Relaxed structures from a DFT study of one triplet O2 molecule in amorphous SiO2

They can include metastable forms, forms that only their symmetry keeps from distorting, and reference structures, such as a clean host or a free molecule. Many lattices were held, and may come from another functional. Learned potentials proposed many of the starting structures, and made any amorphous part.

A cell of the film with one added O2 (74 O and 36 Si atoms, net moment 2 μB), relaxed in r2SCAN+rVV10:
110
Lattice="11.5768 0.2785 -0.1733 0.2785 11.6497 -0.3982 -0.1733 -0.3982 12.0152" pbc="T T T"
O 3.901 11.693 -0.452
O 2.896 7.286 -0.109
O 5.187 8.797 -0.068
Si 1.289 6.99 -0.028
O 0.345 8.321 0.038
Si 5.328 3.096 0.116
Si 11.204 0.369 0.177
Si 0.287 3.045 0.601
Si 3.869 8.297 0.741
O 10.83 10.873 0.708
O 11.453 1.814 0.843
O 4.264 4.109 0.821
O 2.942 9.643 0.819
O 9.429 8.533 0.91
Si 10.892 9.276 0.93
O 1.801 3.277 1.095
O 10.889 4.378 1.131
O 5.805 2.033 1.259
O 1.097 6.292 1.401
Si 3.11 3.723 1.906
O 7.144 7.461 2.002
O 4.445 7.644 2.117
Si 8.746 7.657 2.121
O 9.412 6.197 2.162
Si 10.489 5.067 2.521
O 11.386 9.151 2.473
Si 5.131 1.763 2.732
O 3.675 2.478 2.769
O 2.775 4.961 2.895
Si 1.537 6.007 2.918
Si 5.859 7.835 2.934
O 4.887 0.209 3.128
O 6.019 9.412 3.217
O 9.879 3.91 3.42
O 0.185 5.361 3.537
O 9.1 8.421 3.52
O 1.929 7.348 3.719
O 6.118 2.5 3.77
Si 10.468 9.244 3.812
Si 5.545 10.782 3.89
O 10.027 10.738 4.192
O 5.899 6.95 4.3
O 9.382 1.682 4.546
O 6.762 11.452 4.692
Si 9.461 3.278 4.809
O 11.398 8.596 4.955
O 4.41 10.398 4.967
Si 6.469 3.265 5.138
O 7.975 3.837 5.126
Si 1.388 7.917 5.142
O 5.476 4.522 5.349
O 9.579 6.412 5.415
Si 9.634 0.403 5.49
O 2.197 9.233 5.572
Si 5.648 6.108 5.673
O 10.502 3.64 6.012
O 1.615 6.7 6.177
Si 3.349 10.188 6.157
O 10.995 0.626 6.33
O 6.385 2.169 6.332
O 10.432 6.532 6.286
O 4.276 6.673 6.319
Si 6.821 0.614 6.431
O 8.417 0.364 6.582
O 6.853 6.223 6.763
O 2.514 0.009 6.903
Si 2.886 6.356 7.101
O 2.841 4.811 7.501
O 3.891 9.531 7.548
Si 10.221 3.81 7.615
O 5.995 0.03 7.692
O 8.905 4.708 7.678
Si 10.963 1.023 7.901
O 3.255 2.325 7.952
Si 7.821 5.83 8.008
Si 2.422 0.964 8.191
O 9.989 2.299 8.182
O 10.705 11.339 8.242
O 7.199 9.444 8.347
O 2.751 7.304 8.406
O 0.861 1.227 8.51
O 11.395 4.499 8.5
O 8.576 7.19 8.481
Si 6.806 10.986 8.644
Si 3.263 3.778 8.659
Si 3.617 8.593 8.853
O 7.049 5.164 9.25
O 4.679 4.196 9.289
O 5.049 8.036 9.345
Si 8.159 8.521 9.286
Si 9.622 11.078 9.411
O 7.89 0.074 9.512
O 3.033 0.232 9.478
O 9.432 9.468 9.671
O 2.17 3.794 9.84
O 5.7 11.1 9.811
Si 0.62 4.155 10.085
O 2.843 9.293 10.094
Si 5.87 4.731 10.237
O 7.315 8.072 10.607
Si 4.121 0.303 10.652
Si 5.761 7.644 10.741
O 0.596 5.613 10.816
O 4.464 1.838 10.949
O 0.014 2.979 11.03
O 9.926 0.226 11.063
O 5.514 6.077 11.055
O 6.256 3.606 11.354
O 1.132 10.789 11.383
Si 2.595 10.137 11.472

A cell of the film with one added O2 (74 O and 36 Si atoms, net moment 2 μB), relaxed in r2SCAN+rVV10:
110
Lattice="11.4081 0.2231 0.1478 0.2229 12.0445 -0.0939 0.1478 -0.094 12.0392" pbc="T T T"
O 3.119 10.218 0.069
Si 1.768 9.329 0.182
O 10.666 7.318 0.347
Si 6.138 0.243 0.4
O 7.466 11.137 0.419
O 2.205 7.842 0.589
O 2.995 0.73 0.708
Si 7.96 9.631 0.709
O 9.577 9.752 0.661
O 8.227 3.866 0.778
Si 1.987 6.353 1.169
O 0.747 9.846 1.322
O 10.715 1.438 1.456
O 5.391 0.455 1.813
Si 10.575 6.997 1.931
Si 10.613 9.88 1.919
Si 3.814 0.739 2.104
Si 8.242 4.774 2.119
O 0.634 6.147 2.067
O 6.747 5.401 2.247
O 3.147 5.914 2.183
O 9.362 5.955 2.166
O 7.621 9.139 2.217
O 10.442 8.437 2.693
O 10.295 11.215 2.779
Si 10.145 0.801 2.853
O 8.588 1.274 3.05
O 3.795 2.097 2.99
O 3.615 11.529 2.957
O 5.738 7.645 3.218
O 8.543 3.827 3.391
Si 6.059 6.085 3.54
Si 6.701 8.916 3.527
O 5.887 10.274 3.723
Si 3.173 5.836 3.79
Si 7.886 2.453 3.933
O 6.271 2.614 3.872
O 11.13 1.345 4.029
O 4.706 5.412 4.086
Si 4.663 11.196 4.17
Si 4.793 2.103 4.306
O 2.765 7.302 4.378
O 2.262 4.694 4.489
O 4.983 0.573 4.823
O 7.117 5.962 4.754
O 7.49 8.538 4.914
O 0.322 7.209 5.32
O 3.844 10.421 5.292
Si 0.409 1.161 5.362
O 4.012 2.935 5.447
O 8.27 2.161 5.463
O 1.544 11.887 5.471
O 1.358 2.473 5.568
Si 1.83 7.725 5.633
Si 2.534 3.593 5.662
Si 7.633 7.129 5.741
O 1.676 9.3 5.927
O 9.185 6.809 5.999
Si 2.461 10.694 6.06
O 10.001 3.881 6.512
O 10.565 1.366 6.573
Si 9.314 2.41 6.645
Si 10.615 7.196 6.598
O 2.435 7.041 6.959
O 2.579 4.389 7.089
O 6.766 7.054 7.113
O 11.176 5.976 7.529
O 10.415 8.557 7.466
O 2.943 11.091 7.553
Si 2.941 5.797 7.845
Si 10.524 4.557 7.896
O 8.441 2.45 8.03
O 4.533 5.966 8.062
O 5.941 10.224 8.075
O 6.73 4.588 8.152
Si 6.118 6.096 8.267
O 1.809 1.4 8.514
O 11.457 3.491 8.656
Si 7.951 3.787 8.846
O 9.221 4.811 8.83
O 5.317 9.469 8.809
Si 2.251 11.883 8.756
Si 9.937 8.654 8.999
O 0.803 11.223 8.965
O 8.382 8.278 9.188
O 2.217 5.927 9.291
Si 1.058 2.461 9.474
O 10.166 10.088 9.668
O 6.453 6.709 9.76
O 10.823 7.582 9.814
O 2.121 3.498 10.086
O 3.104 11.81 10.107
O 7.53 3.412 10.346
Si 11.504 10.677 10.332
Si 7.73 7.453 10.43
Si 1.655 4.989 10.478
O 0.424 1.762 10.794
O 11.42 5.279 10.755
O 1.115 9.35 10.806
O 8.817 6.354 10.985
Si 10.435 6.551 10.976
O 5.372 11.654 11.31
O 9.339 1.812 11.374
Si 3.77 11.549 11.524
O 11.105 11.708 11.492
Si 8.019 2.668 11.686
O 7.473 8.494 11.662
Si 10.746 1.236 11.876
O 2.244 5.302 11.928
O 6.876 1.598 12.068

A cell of the film with one added O2 (74 O and 36 Si atoms, net moment 2 μB), relaxed in r2SCAN+rVV10:
110
Lattice="11.4081 0.2231 0.1478 0.2229 12.0445 -0.0939 0.1478 -0.094 12.0392" pbc="T T T"
O 3.116 10.211 0.077
Si 1.768 9.317 0.188
O 10.662 7.307 0.348
Si 6.135 0.232 0.404
O 7.462 11.125 0.42
O 2.209 7.83 0.596
O 2.992 0.724 0.718
Si 7.959 9.62 0.711
O 9.576 9.744 0.663
O 8.229 3.85 0.781
Si 1.988 6.341 1.175
O 0.745 9.832 1.327
O 10.718 1.423 1.461
O 5.39 0.444 1.818
Si 10.573 6.985 1.933
Si 10.611 9.868 1.922
Si 3.814 0.731 2.112
Si 8.242 4.76 2.122
O 0.632 6.138 2.071
O 6.747 5.386 2.248
O 3.145 5.901 2.19
O 9.361 5.941 2.167
O 7.621 9.129 2.218
O 10.439 8.424 2.696
O 10.295 11.202 2.784
Si 10.148 0.787 2.858
O 3.797 2.089 2.998
O 3.615 11.522 2.965
O 8.591 1.262 3.055
O 5.739 7.632 3.218
O 8.546 3.814 3.395
Si 6.06 6.071 3.541
Si 6.7 8.903 3.528
O 5.887 10.262 3.725
Si 3.174 5.822 3.797
Si 7.889 2.441 3.938
O 6.274 2.603 3.876
O 11.135 1.328 4.035
O 4.708 5.398 4.09
Si 4.665 11.185 4.174
Si 4.797 2.093 4.312
O 2.768 7.289 4.385
O 2.265 4.68 4.498
O 4.988 0.562 4.828
O 7.12 5.949 4.753
O 7.489 8.525 4.915
O 0.324 7.202 5.323
O 3.849 10.411 5.298
Si 0.412 1.145 5.369
O 8.27 2.146 5.468
O 4.017 2.922 5.455
O 1.547 11.872 5.485
O 1.362 2.457 5.573
Si 1.834 7.712 5.64
Si 2.537 3.577 5.669
Si 7.634 7.116 5.741
O 1.686 9.287 5.94
O 9.186 6.8 5.999
Si 2.469 10.681 6.072
O 10.001 3.867 6.514
O 10.566 1.352 6.577
Si 9.315 2.395 6.649
Si 10.616 7.186 6.6
O 2.434 7.022 6.964
O 2.58 4.37 7.098
O 6.766 7.038 7.112
O 11.175 5.964 7.529
O 10.417 8.547 7.469
O 2.958 11.081 7.562
Si 10.523 4.545 7.897
Si 2.942 5.779 7.851
O 8.441 2.435 8.034
O 5.849 0.341 8.07
O 4.533 5.951 8.065
O 6.729 4.575 8.158
O 5.195 1.341 8.34
Si 6.119 6.082 8.268
O 1.804 1.388 8.515
O 11.458 3.482 8.658
O 9.22 4.798 8.831
Si 2.254 11.873 8.761
Si 7.951 3.773 8.85
Si 9.94 8.642 9.001
O 0.809 11.205 8.963
O 8.385 8.269 9.19
O 2.218 5.912 9.297
Si 1.057 2.45 9.477
O 10.17 10.075 9.672
O 6.449 6.707 9.758
O 10.824 7.569 9.816
O 2.121 3.485 10.092
O 3.095 11.806 10.119
O 7.534 3.398 10.35
Si 11.51 10.663 10.334
Si 7.731 7.443 10.43
Si 1.655 4.975 10.484
O 0.419 1.753 10.797
O 11.42 5.266 10.76
O 1.119 9.335 10.809
O 8.816 6.342 10.985
Si 10.434 6.538 10.978
O 5.367 11.646 11.314
O 9.335 1.789 11.382
Si 3.765 11.544 11.533
O 11.115 11.695 11.494
Si 8.019 2.652 11.691
O 7.475 8.482 11.664
Si 10.747 1.221 11.88
O 2.244 5.29 11.934
O 6.871 1.587 12.07

A cell of the film with one added O2 (74 O and 36 Si atoms, net moment 2 μB), relaxed in r2SCAN+rVV10:
110
Lattice="11.4081 0.2231 0.1478 0.2229 12.0445 -0.0939 0.1478 -0.094 12.0392" pbc="T T T"
O 3.11 10.221 0.076
Si 1.756 9.336 0.187
O 10.658 7.301 0.349
Si 6.146 0.234 0.408
O 4.579 3.703 0.481
O 7.444 11.106 0.458
O 2.188 7.849 0.604
O 2.994 0.735 0.705
Si 7.95 9.603 0.726
O 9.566 9.737 0.661
O 8.197 3.871 0.781
Si 1.966 6.359 1.176
O 0.732 9.859 1.323
O 10.72 1.428 1.456
O 5.398 0.505 1.81
Si 10.561 6.994 1.936
Si 10.601 9.879 1.919
Si 3.815 0.75 2.1
Si 8.221 4.779 2.122
O 0.619 6.146 2.083
O 3.131 5.907 2.18
O 9.345 5.957 2.17
O 7.625 9.101 2.233
O 6.731 5.413 2.253
O 10.438 8.436 2.695
O 10.275 11.213 2.778
Si 10.137 0.798 2.851
O 3.635 11.521 2.936
O 8.582 1.281 3.041
O 3.773 2.094 3.007
O 5.718 7.646 3.247
O 8.526 3.831 3.393
Si 6.7 8.906 3.544
Si 6.041 6.083 3.552
O 5.904 10.277 3.729
Si 3.156 5.824 3.787
Si 7.876 2.453 3.931
O 6.26 2.609 3.878
O 11.124 1.337 4.029
O 4.688 5.4 4.084
Si 4.666 11.19 4.162
Si 4.782 2.099 4.315
O 2.747 7.29 4.373
O 2.248 4.681 4.489
O 4.973 0.567 4.828
O 7.098 5.95 4.766
O 7.491 8.525 4.928
O 0.312 7.193 5.328
O 3.834 10.408 5.271
Si 0.402 1.149 5.362
O 8.269 2.157 5.458
O 4.004 2.93 5.458
O 1.541 11.877 5.467
O 1.349 2.462 5.573
Si 1.82 7.715 5.632
Si 2.523 3.584 5.666
Si 7.628 7.113 5.751
O 1.668 9.291 5.924
O 9.178 6.78 6.005
Si 2.459 10.683 6.053
O 10.01 3.863 6.519
O 10.557 1.347 6.572
Si 9.311 2.396 6.644
Si 10.607 7.174 6.606
O 2.435 7.035 6.955
O 2.564 4.383 7.092
O 6.761 7.046 7.123
O 11.175 5.958 7.538
O 10.399 8.537 7.468
O 2.946 11.078 7.545
Si 2.934 5.791 7.845
Si 10.529 4.535 7.906
O 8.432 2.437 8.025
O 4.526 5.951 8.065
O 6.727 4.58 8.154
Si 6.111 6.085 8.272
O 1.841 1.399 8.514
O 11.46 3.466 8.668
Si 7.947 3.774 8.844
O 9.222 4.791 8.832
Si 2.267 11.877 8.752
Si 9.929 8.649 9.001
O 0.811 11.235 8.969
O 8.374 8.28 9.203
O 2.207 5.932 9.29
Si 1.082 2.451 9.478
O 10.17 10.091 9.647
O 6.439 6.708 9.762
O 10.816 7.583 9.823
O 2.13 3.508 10.087
O 3.122 11.794 10.101
O 7.523 3.401 10.342
Si 11.499 10.684 10.325
Si 7.72 7.443 10.435
Si 1.642 4.994 10.473
O 11.406 5.27 10.741
O 0.479 1.734 10.806
O 1.107 9.359 10.809
O 8.808 6.342 10.983
Si 10.425 6.542 10.976
O 5.375 11.645 11.325
O 9.394 1.88 11.358
Si 3.772 11.548 11.528
O 11.073 11.712 11.48
Si 8.037 2.67 11.679
O 7.46 8.471 11.677
O 5.063 4.517 11.771
Si 10.768 1.241 11.874
O 2.207 5.315 11.929
O 6.938 1.552 12.043

A cell of the film with one added O2 (74 O and 36 Si atoms, net moment 2 μB), relaxed in r2SCAN+rVV10:
110
Lattice="11.4081 0.2231 0.1478 0.2229 12.0445 -0.0939 0.1478 -0.094 12.0392" pbc="T T T"
O 3.101 10.207 0.086
Si 1.748 9.32 0.196
Si 6.123 0.234 0.41
O 10.653 7.311 0.355
O 7.451 11.127 0.422
O 2.185 7.833 0.604
O 2.98 0.718 0.734
Si 7.944 9.621 0.716
O 9.561 9.743 0.67
O 8.205 3.861 0.782
Si 1.969 6.344 1.184
O 0.728 9.839 1.337
O 10.7 1.427 1.47
O 5.384 0.448 1.826
Si 10.557 6.989 1.939
Si 10.594 9.872 1.93
Si 3.807 0.726 2.125
Si 8.221 4.769 2.123
O 0.614 6.137 2.08
O 3.128 5.905 2.197
O 9.341 5.95 2.168
O 7.604 9.133 2.224
O 6.727 5.396 2.255
O 10.424 8.427 2.703
O 10.274 11.205 2.792
Si 10.131 0.79 2.868
O 3.785 2.084 3.011
O 3.617 11.515 2.979
O 8.575 1.267 3.064
O 5.725 7.639 3.236
O 8.529 3.822 3.394
Si 6.695 8.906 3.541
Si 6.043 6.077 3.552
Si 3.157 5.827 3.804
O 5.891 10.268 3.757
Si 7.874 2.45 3.942
O 6.259 2.611 3.888
O 11.123 1.328 4.041
O 4.691 5.403 4.098
Si 4.662 11.187 4.195
Si 4.784 2.095 4.326
O 2.751 7.293 4.392
O 2.248 4.684 4.505
O 4.982 0.566 4.846
O 7.104 5.947 4.763
O 7.495 8.52 4.918
O 0.31 7.2 5.333
O 3.839 10.413 5.315
Si 0.398 1.147 5.376
O 8.261 2.166 5.471
O 4.001 2.927 5.465
O 1.537 11.876 5.493
O 1.346 2.461 5.581
Si 1.818 7.716 5.647
Si 2.521 3.582 5.676
Si 7.626 7.112 5.749
O 1.668 9.29 5.943
O 9.175 6.787 6.011
Si 2.455 10.683 6.082
O 9.996 3.87 6.526
O 8.295 11.276 6.479
O 10.552 1.354 6.584
Si 10.603 7.184 6.611
Si 9.304 2.4 6.656
O 7.218 10.925 6.943
O 2.421 7.029 6.972
O 2.563 4.376 7.105
O 6.755 7.045 7.12
O 11.166 5.967 7.544
O 10.397 8.548 7.473
O 2.935 11.076 7.576
Si 10.515 4.547 7.91
Si 2.929 5.785 7.858
O 8.424 2.438 8.036
O 4.521 5.954 8.068
O 6.719 4.579 8.158
Si 6.106 6.086 8.273
O 1.797 1.39 8.528
O 11.446 3.48 8.672
O 9.209 4.798 8.841
Si 2.237 11.873 8.774
Si 7.938 3.776 8.853
Si 9.922 8.647 9.007
O 0.787 11.215 8.977
O 8.367 8.272 9.196
O 2.209 5.917 9.306
Si 1.047 2.45 9.489
O 10.15 10.081 9.675
O 6.437 6.704 9.766
O 10.81 7.577 9.822
O 2.109 3.489 10.101
O 3.078 11.805 10.132
Si 11.487 10.669 10.344
O 7.514 3.402 10.352
Si 7.716 7.444 10.437
Si 1.643 4.98 10.491
O 0.412 1.752 10.81
O 11.408 5.272 10.763
O 1.097 9.343 10.819
O 8.804 6.346 10.992
Si 10.423 6.544 10.984
O 5.352 11.645 11.325
O 9.325 1.807 11.386
Si 3.75 11.541 11.546
O 11.086 11.7 11.503
Si 8.002 2.659 11.693
O 7.458 8.482 11.671
Si 10.731 1.228 11.89
O 2.228 5.292 11.942
O 6.86 1.587 12.072

A cell of the film with one added O2 (74 O and 36 Si atoms, net moment 2 μB), relaxed in r2SCAN+rVV10:
110
Lattice="11.4081 0.2231 0.1478 0.2229 12.0445 -0.0939 0.1478 -0.094 12.0392" pbc="T T T"
O 3.107 10.28 0.073
Si 1.753 9.395 0.181
O 10.658 7.356 0.346
Si 6.146 0.288 0.405
O 4.68 3.834 0.375
O 7.439 11.157 0.458
O 2.185 7.907 0.594
O 2.993 0.795 0.7
Si 7.946 9.655 0.724
O 9.561 9.79 0.657
O 8.192 3.929 0.779
Si 1.964 6.417 1.172
O 0.729 9.915 1.318
O 10.718 1.487 1.452
O 5.398 0.566 1.805
Si 10.56 7.052 1.934
Si 10.597 9.936 1.914
Si 3.814 0.811 2.095
Si 8.219 4.838 2.119
O 0.619 6.208 2.082
O 6.73 5.476 2.249
O 3.13 5.966 2.175
O 9.345 6.013 2.167
O 7.622 9.154 2.232
O 10.435 8.494 2.692
Si 10.134 0.856 2.846
O 10.27 11.271 2.771
O 3.634 11.581 2.931
O 8.579 1.34 3.037
O 3.773 2.156 2.999
O 5.712 7.706 3.247
O 8.523 3.89 3.39
Si 6.038 6.142 3.549
Si 6.696 8.963 3.543
O 5.902 10.337 3.726
Si 3.153 5.882 3.782
Si 7.873 2.511 3.928
O 6.258 2.67 3.875
O 11.12 1.393 4.024
O 4.686 5.456 4.079
Si 4.664 11.25 4.158
Si 4.779 2.159 4.31
O 2.745 7.347 4.371
O 2.245 4.739 4.483
O 4.969 0.628 4.823
O 7.094 6.008 4.763
O 7.488 8.582 4.926
O 0.31 7.248 5.326
O 3.831 10.468 5.266
Si 0.399 1.207 5.358
O 8.267 2.214 5.455
O 4 2.989 5.454
O 1.539 11.936 5.463
O 1.345 2.52 5.569
Si 1.817 7.772 5.629
Si 2.519 3.643 5.661
Si 7.625 7.169 5.748
O 1.665 9.348 5.918
O 9.176 6.835 6
Si 2.455 10.74 6.048
O 10.006 3.919 6.519
O 10.554 1.404 6.568
Si 9.307 2.452 6.642
Si 10.604 7.229 6.603
O 2.433 7.095 6.954
O 2.559 4.443 7.087
O 6.76 7.102 7.121
O 11.171 6.014 7.538
O 10.394 8.592 7.464
O 2.942 11.133 7.541
Si 2.931 5.849 7.842
Si 10.525 4.591 7.906
O 8.428 2.492 8.023
O 4.524 6.007 8.06
O 6.724 4.636 8.15
Si 6.109 6.141 8.269
O 1.843 1.457 8.508
O 11.458 3.521 8.666
Si 2.265 11.934 8.748
Si 7.943 3.829 8.842
O 9.218 4.845 8.833
Si 9.926 8.707 8.998
O 0.808 11.297 8.965
O 8.371 8.339 9.202
O 2.207 5.991 9.288
Si 1.083 2.507 9.474
O 10.167 10.15 9.641
O 6.437 6.765 9.758
O 10.813 7.643 9.821
O 2.129 3.567 10.081
O 3.12 11.85 10.096
O 7.515 3.457 10.34
Si 11.494 10.745 10.32
Si 7.717 7.499 10.433
Si 1.64 5.051 10.469
O 11.404 5.328 10.734
O 0.485 1.789 10.802
O 1.103 9.421 10.804
O 8.806 6.399 10.979
Si 10.424 6.6 10.972
O 9.4 1.95 11.35
O 5.373 11.703 11.321
Si 3.77 11.606 11.524
O 11.065 11.771 11.475
Si 8.037 2.728 11.676
O 5.068 4.706 11.702
O 7.455 8.524 11.676
Si 10.768 1.302 11.869
O 2.201 5.369 11.928
O 6.947 1.602 12.039

A cell of the film with one added O2 (74 O and 36 Si atoms, net moment 2 μB), relaxed in r2SCAN+rVV10:
110
Lattice="11.4081 0.2231 0.1478 0.2229 12.0445 -0.0939 0.1478 -0.094 12.0392" pbc="T T T"
O 3.084 10.223 0.135
Si 1.719 9.355 0.248
Si 6.128 0.233 0.407
O 10.675 7.324 0.355
O 7.452 11.123 0.423
O 2.992 0.741 0.729
O 2.094 7.874 0.729
Si 7.948 9.613 0.686
O 9.563 9.747 0.668
O 8.183 3.871 0.761
Si 1.935 6.351 1.226
O 0.699 9.929 1.359
O 10.691 1.416 1.466
O 5.397 0.478 1.823
Si 10.543 6.994 1.935
Si 10.573 9.891 1.943
Si 3.818 0.749 2.121
Si 8.2 4.782 2.098
O 9.302 5.979 2.138
O 0.574 6.091 2.097
O 6.7 5.396 2.227
O 3.102 5.895 2.222
O 7.585 9.096 2.179
O 10.432 8.435 2.7
O 10.219 11.21 2.813
Si 10.118 0.793 2.868
O 3.792 2.102 3.014
O 3.625 11.531 2.966
O 8.57 1.291 3.058
O 5.707 7.637 3.234
O 8.525 3.843 3.372
Si 6.041 6.075 3.536
Si 6.689 8.9 3.511
O 5.895 10.269 3.718
Si 3.167 5.82 3.825
Si 7.879 2.475 3.939
O 6.264 2.631 3.895
O 11.126 1.323 4.034
O 4.702 5.39 4.101
Si 4.674 11.192 4.175
Si 4.794 2.102 4.328
O 2.789 7.294 4.41
O 2.256 4.685 4.533
O 7.133 5.951 4.72
O 4.999 0.568 4.829
O 7.508 8.525 4.881
O 0.348 7.191 5.326
O 3.856 10.419 5.3
Si 0.41 1.137 5.366
O 8.281 2.185 5.464
O 4.01 2.918 5.478
O 1.549 11.867 5.477
O 1.358 2.45 5.584
Si 2.531 3.572 5.693
Si 7.652 7.116 5.708
Si 1.849 7.713 5.66
O 9.202 6.803 5.982
O 1.699 9.287 5.961
Si 2.477 10.686 6.077
O 10.03 3.86 6.53
O 10.565 1.338 6.574
Si 9.328 2.395 6.65
Si 10.631 7.18 6.594
O 2.446 7.019 6.984
O 2.579 4.363 7.123
O 6.772 7.034 7.071
O 11.177 5.964 7.539
O 10.451 8.547 7.455
O 2.959 11.098 7.567
Si 10.54 4.54 7.916
Si 2.961 5.774 7.863
O 8.459 2.419 8.035
O 6.755 4.554 8.093
O 4.556 5.935 8.057
Si 6.148 6.061 8.222
O 1.828 1.396 8.555
O 11.484 3.489 8.683
Si 7.957 3.762 8.833
O 9.23 4.782 8.842
Si 2.26 11.873 8.778
Si 9.97 8.644 8.985
O 0.813 11.207 8.975
O 8.418 8.252 9.148
O 2.252 5.914 9.315
Si 1.076 2.459 9.512
O 6.521 6.66 9.706
O 10.173 10.078 9.66
O 10.857 7.585 9.817
O 2.136 3.494 10.139
O 3.091 11.779 10.14
O 7.501 3.401 10.326
Si 11.498 10.675 10.343
Si 7.769 7.433 10.392
Si 1.674 4.993 10.505
O 0.43 1.758 10.826
O 11.44 5.28 10.767
O 1.097 9.357 10.853
O 8.848 6.349 10.979
Si 10.463 6.557 10.981
O 4.428 7.7 11.052
O 5.352 11.622 11.342
O 9.338 1.84 11.371
O 11.064 11.715 11.479
O 7.493 8.491 11.608
Si 3.75 11.538 11.563
Si 7.997 2.667 11.671
Si 10.73 1.238 11.885
O 2.245 5.354 11.95
O 6.869 1.577 12.042
O 4.906 7.102 12.007

A cell of the film with one added O2 (74 O and 36 Si atoms, net moment 2 μB), relaxed in r2SCAN+rVV10:
110
Lattice="11.881 -0.0598 -0.2969 -0.0683 11.3876 -0.4657 -0.3172 -0.477 11.2424" pbc="T T T"
O 8.494 9.501 -0.259
Si 2.644 0.466 -0.08
O 5.246 3.537 -0.124
Si 10.966 4.697 -0.084
Si 7.263 6.014 -0.079
Si 0.957 2.713 0.199
O 4.702 9.046 0.286
O 5.456 9.978 0.534
O 2.077 3.87 0.588
O 8.214 7.113 0.601
O 8.545 0.634 0.908
O 9.839 4.156 0.953
Si 8.81 8.547 1
O 11.526 10.767 1.011
O 6.76 5.111 1.155
O 0.166 5.515 1.161
Si 5.9 3.754 1.332
O 10.399 8.396 1.297
O 2.228 0.164 1.453
O 0.404 2.053 1.584
Si 1.683 5.124 1.571
O 2.562 6.487 1.585
O 1.144 8.698 1.657
O 6.703 2.408 1.756
Si 11.62 9.325 1.767
Si 0.803 0.594 2.135
Si 7.853 1.338 2.175
O 8.201 9.168 2.354
Si 9.733 3.689 2.518
O 4.848 4.125 2.507
Si 2.164 7.784 2.508
O 9.076 2.225 2.775
O 3.46 8.617 2.979
O 7.228 0.175 3.149
O 1.683 4.614 3.089
O 8.753 4.803 3.155
O 11.132 3.659 3.328
Si 7.239 10.037 3.307
O 5.887 9.138 3.43
O 11.653 9.659 3.38
O 0.883 0.688 3.733
O 4.762 6.534 3.699
Si 4.994 4.937 3.909
O 1.374 7.388 3.863
Si 4.702 8.155 3.92
Si 0.635 4.224 4.253
Si 0.376 11.026 4.426
O 6.488 4.875 4.511
Si 8.082 4.837 4.61
O 7.82 10.149 4.807
O 4 4.152 4.914
O 1.479 3.137 5.086
O 0.357 5.486 5.238
O 1.742 10.858 5.308
O 8.439 3.492 5.406
O 8.751 6.078 5.4
Si 1.154 6.884 5.373
O 4.504 8.351 5.528
O 11.212 0.194 5.601
Si 2.951 3.27 5.768
O 3.394 1.717 6.044
O 2.597 6.638 6.082
Si 7.886 10.96 6.193
O 8.401 1.082 6.343
O 0.297 7.931 6.263
Si 8.912 2.571 6.615
O 10.54 2.554 6.618
Si 3.739 7.58 6.742
Si 2.387 0.649 6.753
Si 11.424 1.229 6.855
Si 9.275 6.157 6.923
O 6.433 11.023 6.913
O 2.784 4.06 7.154
O 9.831 7.639 7.19
O 8.958 10.261 7.179
O 1.13 1.533 7.305
O 10.523 5.157 7.3
Si 11.41 7.99 7.392
O 2.915 8.636 7.65
O 4.788 6.794 7.698
O 8.023 5.781 7.866
O 3.088 -0.086 7.988
O 8.228 3.123 7.988
O 11.411 9.496 7.957
O 10.879 0.62 8.238
Si 10.209 10.575 8.16
O 5.849 4.456 8.344
Si 3.264 9.986 8.428
Si 7.472 4.426 8.566
Si 11.507 5.375 8.593
Si 2.513 4.108 8.727
O 0.151 6.978 8.752
O 4.838 10.04 8.777
Si 5.993 -0.193 8.906
Si 4.955 5.717 8.912
O 0.937 4.467 8.983
O 5.38 1.3 9.151
O 3.058 2.697 9.331
O 3.458 5.274 9.351
O 9.729 10.654 9.694
O 2.359 10.06 9.772
O 7.224 -0.457 9.885
O 10.498 5.213 9.881
Si 4.271 1.976 10.13
O 7.752 4.54 10.157
O 5.765 6.229 10.244
O 11.262 2.882 10.456
Si 8.308 10.538 10.452
O 1.212 1.019 10.56
O 3.731 0.778 11.087
